Relaxed crystal structures

CrMn3Al2B4 (Pmm2), relaxed in r2SCAN:
{"group": "Pmm2", "cell": {"a": 2.899, "b": 2.98, "c": 10.951}, "sites": [["Cr", "1d", 0.5, 0.5, 0.145], ["Mn", "1b", 0, 0.5, 0.3482], ["Mn", "1b", 0, 0.5, 0.644], ["Mn", "1d", 0.5, 0.5, 0.8483], ["Al", "1a", 0, 0, -0.0034], ["Al", "1c", 0.5, 0, 0.4958], ["B", "1a", 0, 0, 0.2008], ["B", "1a", 0, 0, 0.791], ["B", "1c", 0.5, 0, 0.2893], ["B", "1c", 0.5, 0, 0.7017]]}

CrMn3Al2B4 (Pmm2), relaxed in PBEsol:
{"group": "Pmm2", "cell": {"a": 2.873, "b": 2.841, "c": 10.947}, "sites": [["Cr", "1d", 0.5, 0.5, 0.147], ["Mn", "1b", 0, 0.5, 0.3544], ["Mn", "1b", 0, 0.5, 0.6443], ["Mn", "1d", 0.5, 0.5, 0.8536], ["Al", "1a", 0, 0, -0.0005], ["Al", "1c", 0.5, 0, 0.4991], ["B", "1a", 0, 0, 0.2046], ["B", "1a", 0, 0, 0.7934], ["B", "1c", 0.5, 0, 0.2936], ["B", "1c", 0.5, 0, 0.7049]]}

Mn4BeAlB4 (Pmmm), relaxed in r2SCAN:
{"group": "Pmmm", "cell": {"a": 2.952, "b": 2.888, "c": 10.564}, "sites": [["Mn", "2t", 0.5, 0.5, 0.1256], ["Mn", "2r", 0, 0.5, 0.348], ["Be", "1a", 0, 0, 0], ["Al", "1d", 0.5, 0, 0.5], ["B", "2q", 0, 0, 0.1917], ["B", "2s", 0.5, 0, 0.2826]]}

MgMn4AlB4 (Pmmm), relaxed in r2SCAN:
{"group": "Pmmm", "cell": {"a": 2.969, "b": 2.966, "c": 11.684}, "sites": [["Mn", "2t", 0.5, 0.5, 0.1649], ["Mn", "2r", 0, 0.5, 0.3637], ["Mg", "1a", 0, 0, 0], ["Al", "1d", 0.5, 0, 0.5], ["B", "2q", 0, 0, 0.2213], ["B", "2s", 0.5, 0, 0.3034]]}

Mn3FeBe2B4 (Amm2), relaxed in r2SCAN:
{"group": "Amm2", "cell": {"a": 2.813, "b": 7.391, "c": 7.381}, "sites": [["Fe", "2b", 0.5, 0, 0.175], ["Mn", "2b", 0.5, 0, 0.8262], ["Mn", "4e", 0.5, 0.3257, 0.0006], ["Be", "4d", 0, 0.2503, 0.2504], ["B", "2a", 0, 0, 0.3794], ["B", "2a", 0, 0, 0.6197], ["B", "4d", 0, 0.1197, 0.0001]]}

Mn3Al2B3 (Cmcm), relaxed in r2SCAN:
{"group": "Cmcm", "cell": {"a": 2.941, "b": 36.317, "c": 2.977}, "sites": [["Mn", "4c", 0, 0.4678, 0.25], ["Mn", "4c", 0, 0.38, 0.25], ["Mn", "4c", 0, 0.6853, 0.25], ["Al", "4c", 0, 0.0762, 0.25], ["Al", "4c", 0, 0.7734, 0.25], ["B", "4c", 0, 0.0129, 0.25], ["B", "4c", 0, 0.1394, 0.25], ["B", "4c", 0, 0.8357, 0.25]]}

Mn4BeGaB4 (Pmmm), relaxed in r2SCAN:
{"group": "Pmmm", "cell": {"a": 2.962, "b": 2.937, "c": 10.543}, "sites": [["Mn", "2t", 0.5, 0.5, 0.1257], ["Mn", "2r", 0, 0.5, 0.3494], ["Be", "1a", 0, 0, 0], ["Ga", "1d", 0.5, 0, 0.5], ["B", "2q", 0, 0, 0.1925], ["B", "2s", 0.5, 0, 0.2812]]}

Mn4BeAlB4 (Immm), relaxed in r2SCAN:
{"group": "Immm", "cell": {"a": 2.96, "b": 5.805, "c": 10.651}, "sites": [["Mn", "8l", 0, 0.2536, 0.3623], ["Be", "2a", 0, 0, 0], ["Al", "2d", 0.5, 0, 0.5], ["B", "4i", 0, 0, 0.2034], ["B", "4j", 0.5, 0, 0.2914]]}

Mn4BeAlB4 (I-4m2), relaxed in r2SCAN:
{"group": "I-4m2", "cell": {"a": 2.868, "c": 21.459}, "sites": [["Mn", "4e", 0, 0, 0.4378], ["Mn", "4f", 0, 0.5, 0.6716], ["Be", "2a", 0, 0, 0], ["Al", "2c", 0, 0.5, 0.25], ["B", "4e", 0, 0, 0.0947], ["B", "4f", 0, 0.5, 0.1407]]}

Mn4BeAlB4 (Pmma), relaxed in r2SCAN:
{"group": "Pmma", "cell": {"a": 2.951, "b": 2.887, "c": 21.149}, "sites": [["Mn", "2f", 0.25, 0.5, 0.9444], ["Mn", "2f", 0.25, 0.5, 0.8186], ["Mn", "2f", 0.25, 0.5, 0.2924], ["Mn", "2f", 0.25, 0.5, 0.4445], ["Be", "2e", 0.25, 0, 0.1186], ["Al", "2e", 0.25, 0, 0.6312], ["B", "2e", 0.25, 0, 0.0231], ["B", "2e", 0.25, 0, 0.2144], ["B", "2e", 0.25, 0, 0.74], ["B", "2e", 0.25, 0, 0.5223]]}

LiMn8Al3B8 (P2/m), relaxed in r2SCAN:
{"group": "P2/m", "cell": {"a": 5.932, "b": 5.86, "c": 5.778, "beta": 104.88}, "sites": [["Li", "1a", 0, 0, 0], ["Al", "1d", 0.5, 0, 0], ["Al", "1b", 0, 0.5, 0], ["Al", "1e", 0.5, 0.5, 0], ["Mn", "4o", 0.321, 0.2497, 0.2895], ["Mn", "4o", 0.823, 0.2503, 0.2874], ["B", "2m", 0.1043, 0, 0.4173], ["B", "2m", 0.6035, 0, 0.4139], ["B", "2n", 0.1042, 0.5, 0.4166], ["B", "2n", 0.6036, 0.5, 0.4145]]}

CrMn7BeAl3B8 (Pmm2), relaxed in r2SCAN:
{"group": "Pmm2", "cell": {"a": 5.898, "b": 2.916, "c": 10.853}, "sites": [["Cr", "1d", 0.5, 0.5, 0.3546], ["Mn", "1b", 0, 0.5, 0.3516], ["Mn", "1b", 0, 0.5, 0.648], ["Mn", "1d", 0.5, 0.5, 0.6457], ["Mn", "2f", 0.2462, 0.5, 0.135], ["Mn", "2f", 0.2437, 0.5, 0.8655], ["Be", "1a", 0, 0, 0.001], ["Al", "1c", 0.5, 0, -0.0001], ["Al", "2e", 0.2481, 0, 0.4989], ["B", "1a", 0, 0, 0.1989], ["B", "1a", 0, 0, 0.8011], ["B", "1c", 0.5, 0, 0.2047], ["B", "1c", 0.5, 0, 0.7961], ["B", "2e", 0.2493, 0, 0.2879], ["B", "2e", 0.2493, 0, 0.712]]}
